Relaxed point defects in CuGaSe2 (I-42d)

Each is one defect in a periodic cell, named by the atoms that it adds and removes. Nearby atoms may have rearranged, and its site needn't be the most stable one. Unless it was free, the lattice is the bulk crystal's, which may come from another functional.

One Se vacancy (Cu12Ga12Se23, charge -2), loosely relaxed in r2SCAN+rVV10:
47
Lattice="2.7915 -8.3744 -5.5247 2.7915 8.3744 -5.5247 8.3744 -2.7915 5.5247" pbc="T T T"
Cu 5.604 -2.664 -8.396
Ga 7.707 0.371 -8.373
Se 4.185 -4.055 -7.057
Se 4.248 1.38 -6.924
Se 6.975 -1.494 -6.818
Ga 5.063 -5.898 -5.559
Cu 8.336 -2.958 -5.458
Ga 5.563 -0.105 -5.493
Cu 2.84 2.778 -5.54
Cu 3.437 -7.615 -5.095
Se 12.672 -4.008 -4.262
Se 6.808 -4.378 -4.235
Se 7.009 1.377 -4.179
Se 4.207 4.203 -4.169
Se 9.733 -1.452 -4.141
Se 4.111 -1.444 -4.102
Cu 3.209 -6.128 -2.993
Cu 8.303 -5.585 -2.789
Ga 5.6 -2.896 -2.81
Ga 11.188 -2.826 -2.761
Cu 8.373 -0.022 -2.768
Ga 5.586 2.757 -2.768
Cu 2.779 0.009 -2.726
Se 6.958 -7.039 -1.422
Se 4.166 -4.293 -1.442
Se 9.756 -4.247 -1.398
Se 6.938 -1.406 -1.398
Se 4.187 1.413 -1.398
Se 9.8 1.374 -1.401
Se 7.015 4.217 -1.42
Se 9.884 -9.766 -1.318
Se 1.389 -1.282 -1.247
Ga 8.363 -8.372 -0.016
Cu 11.144 -5.674 0.006
Cu 5.66 -5.593 -0.032
Ga 2.881 -2.759 0.002
Ga 8.383 -2.786 -0.026
Cu 5.505 -0.046 -0.003
Ga 8.437 2.842 -0.011
Se 6.942 1.428 1.302
Se 6.99 -4.175 1.407
Se 9.784 -1.379 1.369
Se 9.887 -7.117 1.464
Se 4.058 -1.26 1.464
Ga 8.347 0.088 2.738
Ga 8.479 -5.562 2.808
Cu 5.592 -2.664 2.751

One Se vacancy (Cu12Ga12Se23, charge -1, atomic moments summing to 0.8 μB), loosely relaxed in r2SCAN+rVV10:
47
Lattice="2.7915 -8.3744 -5.5247 2.7915 8.3744 -5.5247 8.3744 -2.7915 5.5247" pbc="T T T"
Ga 7.858 0.206 -8.463
Cu 5.592 -2.727 -8.322
Se 4.158 -4.099 -6.99
Se 4.327 1.425 -7.007
Se 6.978 -1.473 -6.834
Cu 2.88 2.761 -5.577
Cu 8.349 -2.91 -5.471
Ga 5.57 -0.055 -5.51
Ga 5.056 -5.812 -5.406
Cu 3.428 -7.738 -5.062
Se 6.818 -4.315 -4.226
Se 12.693 -4.051 -4.216
Se 9.74 -1.421 -4.151
Se 4.109 -1.405 -4.133
Se 6.967 1.398 -4.129
Se 4.189 4.183 -4.145
Cu 3.31 -6.129 -3.148
Cu 8.279 -5.582 -2.795
Ga 5.584 -2.836 -2.806
Ga 11.206 -2.79 -2.778
Cu 8.371 -0.008 -2.767
Cu 2.775 0.008 -2.731
Ga 5.531 2.757 -2.696
Se 6.911 -7.025 -1.452
Se 4.162 -4.296 -1.487
Se 9.752 -4.213 -1.434
Se 6.932 -1.375 -1.392
Se 9.802 1.369 -1.393
Se 7.009 4.211 -1.395
Se 9.903 -9.785 -1.294
Se 1.404 -1.298 -1.252
Se 4.084 1.415 -1.309
Ga 8.354 -8.356 -0.042
Cu 5.596 -5.6 -0.028
Cu 11.103 -5.622 -0.014
Ga 2.859 -2.808 -0.002
Ga 8.377 -2.776 -0.037
Cu 5.501 -0.017 0.004
Ga 8.441 2.829 0.001
Se 9.804 -1.381 1.345
Se 6.947 1.428 1.332
Se 9.859 -7.078 1.431
Se 6.979 -4.183 1.378
Se 4.101 -1.324 1.454
Ga 8.361 0.051 2.73
Ga 8.445 -5.555 2.802
Cu 5.631 -2.711 2.78

One Ga vacancy (Cu12Ga11Se24, charge -3), relaxed in r2SCAN+rVV10:
47
Lattice="2.7915 -8.3744 -5.5247 2.7915 8.3744 -5.5247 8.3744 -2.7915 5.5247" pbc="T T T"
Cu 5.576 -0.007 -11.01
Cu 5.697 -2.742 -8.215
Ga 8.317 -0.13 -8.225
Cu 5.485 2.738 -8.219
Se 4.197 -4.148 -6.895
Se 6.882 -1.267 -6.802
Se 4.266 1.298 -6.796
Cu 8.277 -2.745 -5.612
Cu 2.857 2.761 -5.605
Ga 5.596 -5.606 -5.524
Ga 11.121 0.004 -5.516
Ga 5.589 5.538 -5.525
Cu 2.829 -2.726 -5.446
Cu 8.342 2.707 -5.44
Se 4.299 -1.316 -4.256
Se 6.862 1.3 -4.262
Se 9.704 -1.401 -4.162
Se 4.181 -6.98 -4.117
Se 6.979 -4.181 -4.14
Se 12.568 -4.181 -4.093
Se 4.167 4.182 -4.127
Ga 5.704 2.728 -2.851
Cu 8.377 -5.566 -2.762
Ga 5.445 -2.75 -2.831
Cu 2.849 -0.109 -2.833
Cu 8.314 0.095 -2.835
Ga 11.174 2.777 -2.755
Cu 8.374 5.574 -2.766
Ga 11.215 -2.638 -2.698
Se 9.772 -9.782 -1.38
Se 6.976 -6.968 -1.41
Se 4.194 -4.251 -1.372
Se 9.79 -4.191 -1.398
Se 1.401 -1.376 -1.372
Se 6.983 -1.396 -1.424
Se 4.185 1.386 -1.426
Se 9.757 1.376 -1.378
Se 6.963 4.22 -1.366
Ga 8.378 -2.789 -0.031
Cu 5.601 0.01 -0.048
Ga 8.394 2.835 0
Se 4.227 -1.398 1.346
Se 9.792 -6.984 1.371
Se 6.968 -4.203 1.372
Se 9.808 -1.399 1.37
Se 6.972 1.396 1.373
Ga 8.412 0.003 2.762

One Ga vacancy (Cu12Ga11Se24, charge -2, atomic moments summing to 0.8 μB), relaxed in r2SCAN+rVV10:
47
Lattice="2.7915 -8.3744 -5.5247 2.7915 8.3744 -5.5247 8.3744 -2.7915 5.5247" pbc="T T T"
Cu 5.583 -0.006 -11.025
Cu 5.684 -2.75 -8.232
Ga 8.317 -0.108 -8.231
Cu 5.493 2.744 -8.236
Se 4.195 -4.145 -6.892
Se 6.888 -1.301 -6.821
Se 4.258 1.338 -6.811
Cu 8.292 -2.754 -5.596
Cu 2.834 2.77 -5.583
Ga 5.606 -5.601 -5.529
Ga 11.129 0.001 -5.518
Cu 8.338 2.708 -5.45
Ga 5.591 5.544 -5.519
Cu 2.828 -2.727 -5.44
Se 4.304 -1.31 -4.269
Se 6.866 1.312 -4.261
Se 9.71 -1.399 -4.15
Se 4.179 -6.974 -4.128
Se 6.981 -4.173 -4.137
Se 12.577 -4.182 -4.106
Se 4.174 4.174 -4.123
Cu 8.372 -5.567 -2.766
Ga 5.443 -2.74 -2.825
Cu 2.854 -0.116 -2.839
Cu 8.304 0.089 -2.84
Ga 5.703 2.724 -2.826
Ga 11.215 -2.677 -2.692
Ga 11.176 2.784 -2.75
Se 9.772 -9.784 -1.381
Se 6.976 -6.964 -1.404
Se 4.195 -4.244 -1.37
Se 9.785 -4.202 -1.392
Se 1.408 -1.375 -1.373
Se 6.981 -1.394 -1.419
Se 4.185 1.377 -1.425
Se 9.753 1.368 -1.388
Se 6.973 4.231 -1.369
Ga 8.374 -2.791 -0.022
Cu 5.596 0.002 -0.045
Ga 8.388 2.827 0.007
Se 9.793 -6.98 1.373
Se 6.965 -4.207 1.371
Se 4.222 -1.395 1.356
Se 9.805 -1.405 1.38
Se 6.965 1.395 1.372
Cu 5.589 -2.8 2.749
Ga 8.406 0.008 2.77

One interstitial Se atom (Cu12Ga12Se25, charge -2), loosely relaxed in r2SCAN+rVV10:
49
Lattice="2.7915 -8.3744 -5.5247 2.7915 8.3744 -5.5247 8.3744 -2.7915 5.5247" pbc="T T T"
Cu 5.628 -0.045 -10.993
Cu 5.624 -2.805 -8.312
Se 4.217 1.376 -7.017
Se 4.187 -4.149 -6.947
Se 7.015 -1.439 -6.922
Cu 3.108 3.148 -5.947
Cu 8.107 2.69 -5.657
Cu 8.456 -2.838 -5.56
Ga 5.581 -0.009 -5.577
Ga 5.519 -5.526 -5.51
Ga 5.771 5.524 -5.329
Se 12.57 -4.268 -4.173
Se 6.925 -4.073 -4.166
Se 4.137 -1.377 -4.22
Se 9.76 -1.373 -4.164
Se 4.125 -6.914 -4.107
Se 6.935 1.351 -4.138
Se 4.272 4.143 -4.085
Se 9.463 -6.808 -3.929
Cu 2.64 -5.438 -2.857
Ga 5.569 -8.353 -2.79
Ga 11.148 -2.849 -2.842
Ga 5.549 -2.672 -2.776
Cu 8.546 0.173 -2.779
Ga 5.644 2.787 -2.665
Cu 8.123 -5.403 -2.643
Cu 8.407 5.484 -2.633
Cu 3.083 -0.192 -2.468
Se 10.051 1.77 -1.804
Se 4.119 -4.159 -1.494
Se 6.96 -1.193 -1.469
Se 9.681 -4.101 -1.415
Se 9.789 -9.789 -1.315
Se 6.886 -6.962 -1.344
Se 4.206 1.44 -1.276
Se 7.091 4.055 -1.253
Se 1.6 -1.471 -1.063
Cu 11.166 -5.512 -0.156
Ga 8.383 -8.326 -0.006
Ga 8.204 -2.69 -0.044
Cu 5.605 0.044 0.093
Ga 8.527 2.338 0.099
Se 9.387 0.025 0.616
Se 6.578 -4.155 1.08
Se 9.759 -6.797 1.256
Se 4.319 -1.378 1.526
Se 9.352 -2.641 2.017
Ga 8.493 -4.95 2.428
Ga 8.27 0.047 2.708

One interstitial Se atom (Cu12Ga12Se25, charge -1, atomic moments summing to 0.7 μB), loosely relaxed in r2SCAN+rVV10:
49
Lattice="2.7915 -8.3744 -5.5247 2.7915 8.3744 -5.5247 8.3744 -2.7915 5.5247" pbc="T T T"
Cu 5.569 -2.754 -8.298
Se 4.175 -4.184 -6.989
Se 4.245 1.426 -7.01
Se 6.985 -1.39 -6.931
Cu 3.132 3.147 -5.847
Ga 5.555 -5.54 -5.555
Ga 5.566 0.011 -5.56
Cu 8.206 2.709 -5.641
Cu 2.83 -8.372 -5.5
Cu 8.376 -2.743 -5.516
Ga 5.793 5.505 -5.331
Se 4.13 -1.43 -4.255
Se 6.961 -4.132 -4.177
Se 6.953 1.378 -4.15
Se 4.143 -6.896 -4.143
Se 12.562 -4.155 -4.148
Se 9.721 -1.32 -4.131
Se 4.246 4.199 -4.053
Cu 2.692 -5.441 -2.872
Ga 5.564 -8.321 -2.79
Ga 11.123 -2.762 -2.793
Ga 5.534 -2.742 -2.821
Cu 8.287 -5.469 -2.741
Cu 8.428 0.136 -2.71
Ga 5.611 2.771 -2.703
Cu 8.416 5.581 -2.669
Cu 3.111 -0.299 -2.455
Se 9.88 1.705 -1.595
Se 4.143 -4.191 -1.469
Se 6.898 -1.299 -1.489
Se 6.946 -6.924 -1.402
Se 9.709 -4.114 -1.397
Se 9.78 -9.728 -1.322
Se 4.222 1.398 -1.312
Se 6.976 4.225 -1.34
Se 1.545 -1.516 -1.049
Cu 11.123 -5.597 -0.138
Ga 8.354 -8.308 0
Ga 8.268 -2.702 -0.015
Ga 8.379 2.758 0.004
Cu 5.638 0.04 0.05
Se 9.476 -0.44 0.478
Se 6.629 -4.153 1.162
Se 9.701 -6.807 1.335
Se 4.305 -1.328 1.486
Se 6.87 1.523 1.458
Se 9.386 -2.598 2.168
Ga 8.413 -5.061 2.58
Ga 8.401 -0.056 2.627

One interstitial Ga atom (Cu12Ga13Se24, charge +1), relaxed in r2SCAN+rVV10:
49
Lattice="2.7915 -8.3744 -5.5247 2.7915 8.3744 -5.5247 8.3744 -2.7915 5.5247" pbc="T T T"
Cu 5.627 -2.717 -8.202
Se 7.024 -1.394 -6.867
Se 4.26 1.394 -6.947
Se 4.147 -4.168 -6.793
Cu 2.863 2.667 -5.593
Cu 2.805 -8.34 -5.539
Ga 5.605 -5.579 -5.473
Cu 8.403 -2.807 -5.519
Cu 2.773 -2.736 -5.479
Ga 5.592 -0.009 -5.499
Ga 11.147 -0.006 -5.52
Se 4.175 -6.988 -4.143
Se 7.004 -4.149 -4.137
Se 12.571 -4.088 -4.146
Se 4.151 -1.365 -4.124
Se 9.742 -1.404 -4.14
Se 7.024 1.386 -4.146
Se 4.313 4.167 -4.144
Ga 5.599 -8.375 -2.776
Cu 2.821 -5.565 -2.794
Ga 5.582 -2.765 -2.774
Cu 8.377 -0.027 -2.772
Cu 8.289 -5.541 -2.711
Ga 11.139 -2.763 -2.736
Cu 2.779 -0.016 -2.722
Ga 5.642 2.717 -2.714
Se 9.788 1.384 -1.482
Se 9.732 -9.815 -1.38
Se 6.955 -6.967 -1.361
Se 4.201 -4.205 -1.411
Se 9.765 -4.213 -1.39
Se 1.366 -1.385 -1.387
Se 6.971 -1.357 -1.383
Se 4.159 1.383 -1.379
Se 6.987 4.217 -1.393
Ga 2.837 -2.752 -0.072
Cu 5.567 -5.576 -0.008
Ga 8.333 -2.826 -0.044
Cu 5.56 -0.004 -0.017
Ga 8.306 2.792 0.01
Se 9.809 -6.989 1.35
Se 6.935 -4.193 1.363
Se 9.754 -1.493 1.392
Se 4.208 -1.401 1.372
Se 6.782 1.438 1.403
Ga 10.027 1.372 1.372
Ga 8.397 -5.579 2.683
Cu 5.577 -2.797 2.733
Ga 8.26 0.008 2.771

Se in place of one Cu atom (Cu11Ga12Se25, charge +1), loosely relaxed in r2SCAN+rVV10:
48
Lattice="2.7915 -8.3744 -5.5247 2.7915 8.3744 -5.5247 8.3744 -2.7915 5.5247" pbc="T T T"
Cu 5.485 -2.771 -8.318
Ga 8.395 -0.097 -8.228
Cu 5.479 2.801 -8.21
Se 4.16 -4.153 -6.897
Se 6.942 -1.461 -6.93
Se 4.14 1.374 -6.884
Ga 5.66 -5.49 -5.569
Cu 8.376 -2.767 -5.534
Ga 5.607 0.004 -5.547
Cu 8.369 2.756 -5.487
Ga 5.623 5.452 -5.45
Ga 11.045 0.012 -5.413
Se 4.222 -1.442 -4.211
Se 7.05 -4.163 -4.123
Se 12.497 -4.174 -4.137
Se 9.684 -1.416 -4.072
Se 6.984 1.384 -4.12
Se 4.119 4.165 -4.109
Se 4.268 -6.809 -4.023
Cu 2.94 0.051 -2.916
Ga 5.59 -2.806 -2.758
Cu 8.313 5.567 -2.768
Cu 8.358 -5.601 -2.74
Ga 11.116 -2.864 -2.729
Cu 8.337 0.009 -2.708
Ga 11.098 2.739 -2.746
Ga 5.572 2.782 -2.746
Se 1.709 -1.588 -1.605
Se 9.585 -9.643 -1.476
Se 6.948 -6.969 -1.371
Se 4.21 -4.276 -1.383
Se 6.948 -1.388 -1.356
Se 4.181 1.367 -1.377
Se 6.95 4.206 -1.374
Se 9.718 -4.243 -1.332
Se 9.738 1.368 -1.33
Se 0.541 0.424 -0.489
Cu 11.135 -5.611 0.017
Ga 8.34 -2.804 0.014
Cu 5.575 0.004 -0.009
Cu 11.151 -0.022 0.013
Ga 8.337 2.812 0.039
Se 9.753 -6.998 1.388
Se 6.931 -4.196 1.416
Se 4.198 -1.4 1.353
Se 9.762 -1.41 1.388
Se 6.912 1.401 1.37
Ga 8.376 0.05 2.722

Se in place of one Ga atom (Cu12Ga11Se25, charge +1), relaxed in r2SCAN+rVV10:
48
Lattice="2.7915 -8.3744 -5.5247 2.7915 8.3744 -5.5247 8.3744 -2.7915 5.5247" pbc="T T T"
Cu 5.596 -2.841 -8.323
Se 7.095 -1.57 -7.026
Se 4.08 1.581 -7.012
Se 4.187 -4.171 -6.908
Se 5.571 -0.025 -5.574
Ga 5.579 -5.59 -5.528
Cu 8.408 -2.812 -5.528
Cu 13.939 -2.785 -5.497
Ga 11.157 -0.012 -5.54
Se 7.004 -4.196 -4.152
Se 9.724 -1.387 -4.151
Se 4.187 4.164 -4.17
Se 4.17 -6.987 -4.139
Se 12.583 -4.187 -4.128
Se 7.097 1.482 -4.058
Se 4.04 -1.502 -4.017
Ga 5.633 -8.374 -2.805
Cu 2.799 -5.557 -2.8
Cu 8.374 -5.58 -2.755
Ga 11.136 -2.792 -2.787
Ga 5.606 -2.834 -2.732
Cu 2.743 -0.003 -2.725
Cu 8.394 0.014 -2.747
Ga 5.57 2.81 -2.72
Se 9.767 -9.801 -1.375
Se 6.977 -6.958 -1.383
Se 4.179 -4.229 -1.371
Se 9.776 -4.208 -1.383
Se 6.984 -1.374 -1.389
Se 4.182 1.364 -1.381
Se 9.757 1.392 -1.372
Se 7.01 4.214 -1.383
Se 1.372 -1.373 -1.345
Cu 5.598 -5.572 0.011
Cu 11.162 -5.598 0.005
Ga 2.809 -2.782 -0.006
Ga 8.381 -2.79 -0.011
Cu 5.598 0.005 -0.012
Cu 11.116 0.009 0.011
Ga 8.362 2.789 0.027
Se 9.772 -6.976 1.367
Se 6.97 -4.182 1.382
Se 4.247 -1.405 1.361
Se 9.775 -1.394 1.395
Se 6.943 1.392 1.391
Ga 8.378 -5.578 2.771
Cu 5.603 -2.792 2.757
Ga 8.355 -0.001 2.773

Cu in place of one Se atom (Cu13Ga12Se23, charge -1), relaxed in r2SCAN+rVV10:
48
Lattice="2.7915 -8.3744 -5.5247 2.7915 8.3744 -5.5247 8.3744 -2.7915 5.5247" pbc="T T T"
Cu 5.726 -2.668 -8.365
Ga 7.991 0.115 -8.247
Cu 5.459 2.891 -8.098
Se 4.197 -3.986 -7.095
Se 4.24 1.334 -6.844
Se 7.051 -1.575 -6.721
Ga 5.139 -5.696 -5.567
Cu 2.822 -2.78 -5.569
Ga 5.652 -0.113 -5.466
Ga 11.153 0.001 -5.523
Cu 2.85 2.783 -5.511
Cu 8.446 -2.98 -5.38
Se 6.882 -4.33 -4.19
Se 12.662 -4.108 -4.194
Se 4.232 4.194 -4.155
Cu 3.909 -6.999 -4.139
Se 4.154 -1.419 -4.101
Se 9.782 -1.432 -4.112
Se 7.029 1.385 -4.134
Cu 8.324 -5.599 -2.769
Ga 5.645 -2.847 -2.807
Cu 2.854 0.073 -2.759
Ga 11.203 -2.812 -2.748
Cu 8.398 -0.019 -2.747
Ga 5.602 2.766 -2.728
Se 9.777 -9.686 -1.47
Se 6.986 -7.026 -1.386
Se 4.249 -4.219 -1.354
Se 9.752 -4.216 -1.411
Se 1.486 -1.364 -1.39
Se 6.958 -1.367 -1.378
Se 9.839 1.364 -1.399
Se 4.161 1.46 -1.351
Se 7.052 4.221 -1.404
Cu 5.662 -5.631 0.005
Ga 2.89 -2.764 0.049
Ga 8.392 -2.766 -0.025
Cu 5.512 -0.009 -0.015
Ga 8.436 2.804 -0.028
Se 6.944 1.44 1.3
Se 9.868 -7.004 1.358
Se 7.002 -4.183 1.385
Se 9.799 -1.371 1.375
Se 4.138 -1.303 1.456
Cu 5.595 -2.738 2.698
Ga 8.399 0.131 2.696
Ga 8.451 -5.576 2.756
Cu 8.266 -2.832 5.258

Cu in place of one Se atom (Cu13Ga12Se23, charge -3), loosely relaxed in r2SCAN+rVV10:
48
Lattice="2.7915 -8.3744 -5.5247 2.7915 8.3744 -5.5247 8.3744 -2.7915 5.5247" pbc="T T T"
Cu 5.671 -2.697 -8.298
Ga 7.685 0.662 -7.875
Se 4.217 -4.086 -6.995
Se 4.221 1.362 -6.833
Se 6.97 -1.448 -6.723
Ga 11.299 -0.114 -5.474
Ga 5.313 -5.747 -5.448
Cu 8.385 -2.865 -5.402
Cu 13.794 -2.624 -5.443
Ga 5.478 -0.105 -5.397
Cu 5.015 -8.069 -4.755
Se 7.012 1.37 -4.161
Se 4.206 4.249 -4.189
Se 6.943 -4.257 -4.116
Se 12.548 -4.138 -4.1
Se 9.78 -1.447 -4.07
Se 4.062 -1.472 -4.025
Cu 3.554 -6.409 -3.876
Ga 5.635 2.847 -2.827
Cu 8.35 -5.581 -2.707
Ga 5.609 -2.834 -2.718
Cu 2.783 0.09 -2.697
Cu 8.484 0.086 -2.728
Ga 11.143 -2.829 -2.606
Se 9.77 -9.799 -1.55
Se 4.115 -4.235 -1.472
Se 9.888 1.53 -1.455
Se 6.992 -1.314 -1.422
Se 4.249 1.517 -1.449
Se 6.987 4.262 -1.381
Se 7.083 -7.035 -1.264
Se 9.736 -4.269 -1.237
Se 1.402 -1.148 -1.164
Cu 5.567 -5.593 -0.089
Cu 11.163 0.042 -0.056
Ga 8.426 2.791 -0.055
Ga 8.265 -2.767 0.028
Ga 2.882 -2.724 -0.031
Cu 5.544 0.025 -0.045
Cu 11.09 -5.786 0.117
Se 6.75 -4.047 1.329
Se 9.778 -1.362 1.345
Se 6.938 1.442 1.344
Se 10.206 -7.601 1.448
Se 4.019 -1.166 1.379
Ga 8.735 -5.423 2.445
Cu 5.392 -2.643 2.694
Ga 8.4 0.09 2.72

Cu in place of one Se atom (Cu13Ga12Se23, charge -2, atomic moments summing to 0.7 μB), loosely relaxed in r2SCAN+rVV10:
48
Lattice="2.7915 -8.3744 -5.5247 2.7915 8.3744 -5.5247 8.3744 -2.7915 5.5247" pbc="T T T"
Cu 5.693 -2.673 -8.312
Ga 7.664 0.718 -7.822
Se 4.227 -4.079 -7.023
Se 4.273 1.384 -6.888
Se 6.989 -1.433 -6.731
Cu 2.844 2.788 -5.566
Ga 5.23 -5.746 -5.459
Cu 2.772 -2.917 -5.489
Ga 11.256 -0.055 -5.478
Cu 8.387 -2.88 -5.42
Ga 5.499 -0.095 -5.412
Cu 4.982 -8.057 -4.672
Se 6.907 -4.268 -4.161
Se 4.207 4.239 -4.184
Se 12.605 -4.109 -4.143
Se 9.78 -1.436 -4.091
Se 7.001 1.377 -4.137
Se 4.077 -1.452 -4.04
Cu 3.457 -6.36 -3.811
Ga 5.597 2.824 -2.791
Cu 8.339 -5.552 -2.75
Ga 5.611 -2.842 -2.737
Ga 11.186 -2.797 -2.66
Cu 8.421 0.025 -2.741
Cu 2.784 0.075 -2.702
Se 9.759 -9.756 -1.53
Se 4.158 -4.253 -1.447
Se 6.98 -1.357 -1.385
Se 9.821 1.429 -1.396
Se 4.204 1.491 -1.404
Se 6.999 4.265 -1.411
Se 7.086 -6.997 -1.293
Se 9.768 -4.239 -1.316
Se 1.388 -1.252 -1.262
Cu 11.07 -10.965 0.014
Cu 5.598 -5.602 -0.038
Ga 2.894 -2.759 -0.032
Ga 8.343 -2.783 0.014
Cu 5.533 0.006 -0.029
Ga 8.404 2.836 -0.025
Se 6.929 1.448 1.332
Se 10.098 -7.353 1.441
Se 6.921 -4.157 1.38
Se 9.797 -1.363 1.352
Se 4.006 -1.188 1.38
Ga 8.562 -5.592 2.697
Cu 5.49 -2.697 2.662
Ga 8.395 0.1 2.705

Cu in place of one Se atom (Cu13Ga12Se23, charge -4, atomic moments summing to 0.6 μB), loosely relaxed in r2SCAN+rVV10:
48
Lattice="2.7915 -8.3744 -5.5247 2.7915 8.3744 -5.5247 8.3744 -2.7915 5.5247" pbc="T T T"
Cu 5.681 -2.73 -8.283
Ga 7.511 0.927 -7.711
Se 4.237 -4.133 -6.977
Se 6.971 -1.416 -6.751
Se 4.203 1.353 -6.817
Ga 5.317 -5.833 -5.379
Cu 8.372 -2.818 -5.403
Cu 13.802 -2.696 -5.406
Ga 5.484 -0.124 -5.4
Cu 4.954 -8.155 -4.534
Se 7.003 1.367 -4.158
Se 4.235 4.256 -4.197
Se 6.96 -4.24 -4.114
Se 12.533 -4.188 -4.09
Se 9.819 -1.432 -4.086
Cu 3.446 -6.454 -3.954
Se 4.067 -1.474 -4.027
Ga 5.622 2.838 -2.808
Cu 8.184 5.705 -2.806
Cu 8.359 -5.582 -2.707
Ga 5.613 -2.834 -2.717
Cu 2.783 0.09 -2.703
Cu 8.531 0.116 -2.744
Ga 11.148 -2.834 -2.621
Se 9.804 -9.856 -1.522
Se 4.07 -4.194 -1.493
Se 7.022 -1.298 -1.46
Se 9.932 1.576 -1.494
Se 4.252 1.492 -1.429
Se 6.978 4.246 -1.357
Se 7.153 -7.091 -1.298
Se 9.739 -4.263 -1.239
Se 1.439 -1.139 -1.139
Cu 5.474 -5.701 -0.24
Cu 5.579 -0.001 -0.054
Cu 11.149 0.072 -0.063
Ga 8.436 2.754 -0.065
Ga 8.577 -8.467 0.047
Ga 8.227 -2.785 0.022
Ga 2.939 -2.667 -0.011
Cu 11.112 -5.781 0.091
Se 6.607 -4.05 1.207
Se 9.767 -1.375 1.33
Se 4.068 -1.14 1.413
Se 6.955 1.422 1.354
Se 10.219 -7.552 1.472
Ga 8.798 -5.245 2.292
Ga 8.405 0.058 2.744

Cu in place of one Ga atom (Cu13Ga11Se24, charge -2), relaxed in r2SCAN+rVV10:
48
Lattice="2.7915 -8.3744 -5.5247 2.7915 8.3744 -5.5247 8.3744 -2.7915 5.5247" pbc="T T T"
Cu 5.569 0.003 -11.012
Cu 5.635 -2.801 -8.281
Ga 8.337 -0.083 -8.254
Cu 5.529 2.787 -8.278
Se 4.191 -4.159 -6.904
Se 6.941 -1.393 -6.894
Se 4.215 1.395 -6.881
Cu 8.334 -2.774 -5.569
Cu 2.816 2.764 -5.556
Ga 5.593 -5.596 -5.525
Cu 2.806 -2.768 -5.505
Cu 5.576 -0.003 -5.512
Ga 11.125 0.001 -5.519
Cu 8.364 2.759 -5.486
Ga 5.59 5.543 -5.522
Se 4.174 -1.373 -4.162
Se 9.716 -1.406 -4.156
Se 6.992 1.352 -4.164
Se 4.173 -6.974 -4.126
Se 6.986 -4.175 -4.145
Se 12.574 -4.186 -4.107
Se 4.182 4.154 -4.141
Cu 8.37 -5.57 -2.763
Ga 5.496 -2.765 -2.801
Cu 2.793 -0.048 -2.757
Cu 8.378 0.028 -2.764
Ga 5.673 2.743 -2.81
Ga 11.168 2.784 -2.751
Ga 11.197 -2.703 -2.724
Se 9.766 -9.784 -1.376
Se 6.97 -6.964 -1.402
Se 4.189 -4.242 -1.379
Se 9.779 -4.196 -1.396
Se 6.981 -1.391 -1.401
Se 4.19 1.384 -1.404
Se 9.774 1.379 -1.361
Se 6.98 4.218 -1.372
Se 1.384 -1.383 -1.348
Ga 8.381 -2.791 -0.017
Cu 5.596 0.007 -0.024
Ga 8.39 2.823 -0.002
Se 9.775 -6.969 1.359
Se 6.97 -4.192 1.377
Se 4.223 -1.401 1.355
Se 9.8 -1.4 1.385
Se 6.964 1.402 1.375
Cu 5.587 -2.795 2.758
Ga 8.387 0.001 2.762

Cu in place of one Ga atom (Cu13Ga11Se24, charge -1, atomic moments summing to 0.9 μB), relaxed in r2SCAN+rVV10:
48
Lattice="2.7915 -8.3744 -5.5247 2.7915 8.3744 -5.5247 8.3744 -2.7915 5.5247" pbc="T T T"
Cu 5.574 0.006 -11.024
Cu 5.624 -2.804 -8.295
Ga 8.342 -0.062 -8.261
Cu 5.53 2.784 -8.288
Se 4.192 -4.156 -6.904
Se 6.927 -1.393 -6.909
Se 4.235 1.39 -6.89
Cu 8.328 -2.767 -5.571
Cu 2.822 2.757 -5.562
Ga 5.596 -5.59 -5.526
Cu 2.803 -2.772 -5.509
Cu 5.586 -0.007 -5.503
Ga 11.132 0 -5.521
Cu 8.365 2.761 -5.494
Ga 5.593 5.551 -5.519
Se 4.174 -1.382 -4.163
Se 6.99 1.375 -4.16
Se 4.173 -6.971 -4.135
Se 6.985 -4.165 -4.143
Se 12.578 -4.184 -4.123
Se 9.719 -1.403 -4.149
Se 4.181 4.153 -4.142
Cu 8.366 -5.57 -2.771
Ga 5.505 -2.763 -2.781
Cu 2.796 -0.049 -2.761
Cu 8.366 0.03 -2.77
Ga 5.655 2.751 -2.783
Ga 11.194 -2.728 -2.726
Ga 11.174 2.786 -2.745
Se 9.766 -9.787 -1.379
Se 6.973 -6.959 -1.399
Se 4.186 -4.242 -1.377
Se 9.774 -4.203 -1.396
Se 6.985 -1.387 -1.394
Se 4.188 1.376 -1.399
Se 9.772 1.37 -1.366
Se 6.982 4.229 -1.369
Se 1.391 -1.379 -1.349
Ga 8.38 -2.796 -0.006
Cu 5.592 0 -0.021
Ga 8.38 2.812 0.011
Se 9.778 -6.97 1.362
Se 6.969 -4.199 1.381
Se 4.219 -1.398 1.366
Se 9.804 -1.402 1.384
Se 6.958 1.394 1.379
Cu 5.59 -2.797 2.752
Ga 8.387 0.001 2.769
